Crystal record: Fr2NaLiTe2 (P-4m2)

Fr2NaLiTe2 was derived from FrNaTe (P4/nmm; itself a constructed crystal) by replacing 50% of the Na by Li in an ordered pattern.

We optimised the atoms and lattice with plane-wave PBEsol in VASP, keeping the symmetry. We then ran MVS (VASP) on the result. For comparison we relaxed it with the hybrid HSE06 (VASP) and the machine-learned potential PET-MAD-S 1.6.

Computing times, on virtual CPUs of a shared Intel Xeon server
Method | k-points | One run
PBEsol (VASP) | 5×5×3 | 94 s on 1 CPU
MVS (VASP) | 5×5×3 | 1.9 min on 1 CPU
r2SCAN (VASP) | 5×5×3 | 2.7 min on 1 CPU
SOGGA11-X (VASP) | 3×3×2 | 59 s on 4 CPUs
HSE06 (VASP) | 4×4×2 | 2.5 min on 16 CPUs
PET-MAD-S 1.6 | n/a | under 1 s on 1 CPU
One run is the wall time to compute the 6-atom cell from scratch, at fixed geometry with those k-points, plus any analysis of its bands, orbitals and charges, which differs between methods. Semilocal runs correct the energies, forces and stresses of HSE06 (VASP) for a coarse k-mesh, and a single run's time leaves them out.

Spin-orbit coupling is left out of the properties listed below, though the crystal holds Te. MVS is the meta-GGA “made very simple”, a forerunner of SCAN. The HSE06 k-mesh is coarse, which can put its gap about 0.05 eV off.

Band gap (eV): PBEsol gives 1.76, HSE06 gives 2.51, MVS gives 3.10
Formation energy (eV/atom): PBEsol gives −0.979, HSE06 gives −1.099, PET-MAD-S 1.6 gives −1.159
Volume per atom (Å³): PBEsol gives 37.78, HSE06 gives 39.41, PET-MAD-S 1.6 gives 39.13
Mean static permittivity: PBEsol gives 10.1
Bulk modulus (GPa): PBEsol gives 17, PET-MAD-S 1.6 gives 14
Harmonic-mean electron mass (m_e): PBEsol gives 0.185, HSE06 gives 0.208, MVS gives 0.594
Harmonic-mean hole mass (m_e): PBEsol gives 0.74, HSE06 gives 0.79, MVS gives 0.88

In PBEsol the gap is indirect; the valence edge is mainly Te p; the conduction edge is mainly Te s and Fr s. SOGGA11-X typically makes a semiconductor's gap 1.6 eV too wide. The hybrid SOGGA11-X in the program VASP disagrees on the band gap, giving 4.03 eV.

At 0 K, PBEsol finds no imaginary vibration at the zone centre.

The crystal is tetragonal, P-4m2 (No. 115), with a = 5.175 Å, c = 8.462 Å. Its sites are Li 1a (0, 0, 0); Na 1b (1/2, 1/2, 0); Te 2g (1/2, 0, 0.187); Fr 2g (0, 1/2, 0.343).